Relaxed surfaces of Mg2HgCdTe4 (Pmn21)

Miller indices refer to the conventional cell with roughly a = 9.2 Å, b = 7.9 Å, c = 7.5 Å. A slab's termination, or an adsorbate's site, needn't be the most stable one. Unless it was free, the lattice is the bulk crystal's, which may come from another functional.

A (010) slab (4 Cd, 4 Hg, 8 Mg and 16 Te atoms), relaxed in r2SCAN+rVV10:
32
Lattice="7.5104 0 0 0 9.1782 0 0 0 27.5445" pbc="T T F"
Te 4.519 0 6.953
Te 4.553 4.589 6.953
Hg 7.027 0 7.92
Cd 7.072 4.589 7.923
Mg 3.873 2.307 8.366
Mg 3.873 6.872 8.366
Te 1.024 2.291 8.578
Te 1.024 6.888 8.578
Te 4.818 2.286 11.024
Te 4.818 6.892 11.024
Mg 0.099 2.289 11.222
Mg 0.099 6.889 11.222
Cd 3.863 0 12.386
Hg 3.858 4.589 12.368
Te 1.03 0 12.487
Te 1.015 4.589 12.48
Te 4.77 0 15.064
Te 4.785 4.589 15.058
Hg 0.103 0 15.177
Cd 0.108 4.589 15.158
Mg 3.854 2.3 16.323
Mg 3.854 6.878 16.323
Te 1.063 2.303 16.521
Te 1.063 6.876 16.521
Te 4.779 2.299 18.967
Te 4.779 6.88 18.967
Mg 0.118 2.283 19.179
Mg 0.118 6.896 19.179
Cd 3.317 0 19.622
Hg 3.272 4.589 19.624
Te 0.798 0 20.592
Te 0.764 4.589 20.591

A (120) slab (6 Cd, 6 Hg, 12 Mg and 24 Te atoms), relaxed in r2SCAN+rVV10:
48
Lattice="7.5104 0 0 0 19.9841 0 0 0 24.6581" pbc="T T F"
Te 4.637 1.476 7.049
Te 0.948 4.407 7.382
Cd 7.193 2.01 7.868
Te 4.745 9.363 7.869
Mg 3.478 3.697 8.07
Te 0.917 12.316 8.238
Te 4.627 17.241 8.673
Mg 7.266 9.908 8.752
Hg 3.478 11.573 8.895
Mg 3.927 19.874 9.207
Te 1.07 0.005 9.292
Hg 7.118 17.598 9.658
Mg 0.131 5.293 9.862
Te 4.824 5.294 9.88
Te 1.031 7.935 10.2
Cd 3.892 7.977 10.153
Cd 0.102 13.17 10.778
Te 4.752 13.201 10.832
Mg 3.842 15.872 10.921
Te 1.047 15.818 11.263
Mg 0.135 1.035 11.716
Te 4.829 0.982 11.659
Te 1.008 3.68 11.991
Hg 3.872 3.652 11.986
Hg 0.117 8.994 12.672
Te 4.763 8.966 12.667
Mg 3.89 11.611 12.943
Te 1.073 11.664 12.999
Te 4.803 16.812 13.395
Mg 0.087 16.758 13.737
Te 0.997 19.429 13.826
Cd 3.858 19.46 13.88
Cd 0.137 4.669 14.505
Te 4.786 4.711 14.458
Te 1.069 7.352 14.778
Mg 3.886 7.353 14.796
Hg 3.363 15.032 15
Te 4.825 12.641 15.366
Mg 0.172 12.756 15.451
Hg 7.233 1.073 15.763
Mg 3.511 2.738 15.906
Te 0.872 15.389 15.986
Te 4.672 0.33 16.42
Mg 7.233 8.949 16.588
Te 0.99 3.283 16.789
Cd 3.438 10.636 16.79
Te 4.704 8.239 17.276
Te 0.881 11.17 17.61

A (110) slab (4 Cd, 4 Hg, 8 Mg and 16 Te atoms), relaxed in r2SCAN+rVV10 with the first 12 atoms held:
32
Lattice="7.5104 0 0 0 12.1098 0 0 0 25.3585" pbc="T T F"
Te 4.659 7.838 10.707
Hg 7.491 7.817 10.683
Te 0.903 2.597 11.653
Hg 3.736 2.617 11.676
Mg 0.003 0.019 12.181
Te 4.728 0.002 12.163
Te 0.972 6.946 13.197
Mg 3.759 6.931 13.177
Cd 7.507 4.338 13.675
Te 4.679 4.359 13.7
Te 0.923 11.229 14.647
Cd 3.751 11.25 14.672
Te 0.826 1.983 7.049
Te 4.553 11.148 7.571
Mg 3.345 1.446 7.879
Cd 7.108 11.928 8.205
Te 0.752 6.244 8.478
Te 4.74 3.485 9.138
Mg 0.085 3.641 9.149
Cd 3.308 5.868 9.289
Mg 3.77 10.427 10.111
Te 0.954 10.462 10.185
Mg 0 8.646 15.222
Te 4.698 8.613 15.171
Hg 7.021 1.086 16.056
Mg 3.837 3.316 16.187
Te 0.985 3.469 16.199
Te 4.487 0.716 16.885
Hg 3.323 7.107 17.17
Mg 7.111 5.505 17.468
Te 0.782 7.933 17.775
Te 4.59 4.96 18.301

A (100) slab (4 Cd, 4 Hg, 8 Mg and 16 Te atoms), relaxed in r2SCAN+rVV10 with the first 16 atoms held:
32
Lattice="7.5104 0 0 0 7.8999 0 0 0 30.447" pbc="T T F"
Hg 7.491 1.32 11.779
Te 4.659 1.351 11.779
Te 0.923 6.55 11.779
Cd 3.751 6.582 11.779
Mg 3.759 2.632 14.078
Te 0.972 2.657 14.079
Te 4.728 5.243 14.068
Mg 0.003 5.268 14.069
Cd 7.507 1.318 16.368
Te 4.679 1.35 16.368
Te 0.903 6.549 16.368
Hg 3.736 6.58 16.368
Mg 3.759 2.632 18.659
Te 0.972 2.657 18.658
Te 4.728 5.243 18.668
Mg 0.003 5.268 18.667
Te 4.594 1.514 7.028
Te 0.806 6.404 7.039
Cd 7.145 0.866 7.814
Hg 3.358 7.087 7.768
Mg 3.794 2.627 9.434
Mg 0.013 5.29 9.447
Te 0.981 2.66 9.485
Te 4.718 5.268 9.477
Te 4.672 1.338 20.943
Te 0.923 6.565 20.949
Cd 3.789 6.525 21.041
Hg 0.051 1.425 21.069
Mg 3.438 3.07 22.7
Mg 7.188 4.818 22.688
Te 0.89 2.511 23.498
Te 4.643 5.383 23.455

A (230) slab (10 Cd, 10 Hg, 20 Mg and 40 Te atoms), relaxed in r2SCAN+rVV10:
80
Lattice="7.5104 0 0 0 31.7456 0 0 0 23.5758" pbc="T T F"
Te 4.724 12.327 6.992
Te 0.888 15.305 6.972
Te 4.632 20.41 7.008
Te 0.958 23.402 7.026
Te 4.732 28.316 6.986
Te 0.932 31.253 7.022
Te 4.659 4.451 7.116
Te 0.948 7.399 7.086
Hg 3.442 14.642 7.71
Hg 7.184 21.085 7.738
Mg 3.483 6.787 7.842
Mg 7.24 12.988 7.802
Mg 3.492 22.755 7.778
Mg 7.254 28.938 7.82
Cd 3.496 30.635 7.817
Cd 7.229 5.064 7.87
Mg 3.833 19.156 9.343
Cd 3.875 11.257 9.444
Cd 0.083 16.507 9.374
Te 4.736 16.506 9.422
Te 1.022 19.199 9.398
Mg 0.105 24.52 9.411
Te 4.805 24.518 9.446
Hg 0.144 0.531 9.496
Mg 3.853 3.273 9.474
Mg 0.121 8.556 9.453
Te 4.813 8.562 9.488
Te 1.013 11.218 9.476
Te 1.024 27.168 9.493
Hg 3.93 27.278 9.451
Te 4.759 0.617 9.606
Te 1.039 3.273 9.581
Mg 3.854 15.239 11.723
Mg 0.1 20.469 11.682
Te 4.8 20.455 11.655
Te 1.013 23.125 11.679
Cd 3.868 23.143 11.725
Te 4.798 4.529 11.814
Te 0.982 7.229 11.774
Hg 3.843 7.216 11.791
Hg 0.088 12.589 11.785
Te 4.738 12.576 11.802
Te 1.043 15.275 11.761
Mg 0.099 4.566 11.853
Cd 0.113 28.408 11.85
Te 4.768 28.426 11.897
Te 1.045 31.096 11.921
Mg 3.855 31.081 11.894
Te 4.795 16.532 13.995
Te 1.004 19.187 13.97
Cd 0.12 8.547 14.131
Te 4.768 8.586 14.1
Te 1.057 11.242 14.088
Mg 3.877 11.249 14.123
Mg 0.098 16.531 14.101
Hg 3.899 19.274 14.079
Hg 0.174 24.272 14.125
Te 4.779 24.382 14.083
Te 1.049 27.033 14.13
Mg 0.077 0.649 14.233
Te 4.777 0.605 14.178
Te 0.981 3.299 14.154
Cd 3.839 3.298 14.201
Mg 3.86 27.03 14.165
Mg 7.238 13.018 15.734
Cd 3.473 14.74 15.706
Mg 3.485 6.816 15.774
Cd 7.251 20.915 15.758
Mg 3.499 22.613 15.756
Mg 7.247 28.795 15.797
Hg 3.428 30.465 15.838
Hg 7.198 5.162 15.865
Te 4.703 12.405 16.49
Te 0.903 15.354 16.46
Te 4.714 28.148 16.549
Te 4.643 4.5 16.603
Te 0.968 7.477 16.584
Te 4.687 20.297 16.553
Te 0.976 23.235 16.59
Te 0.877 31.141 16.567
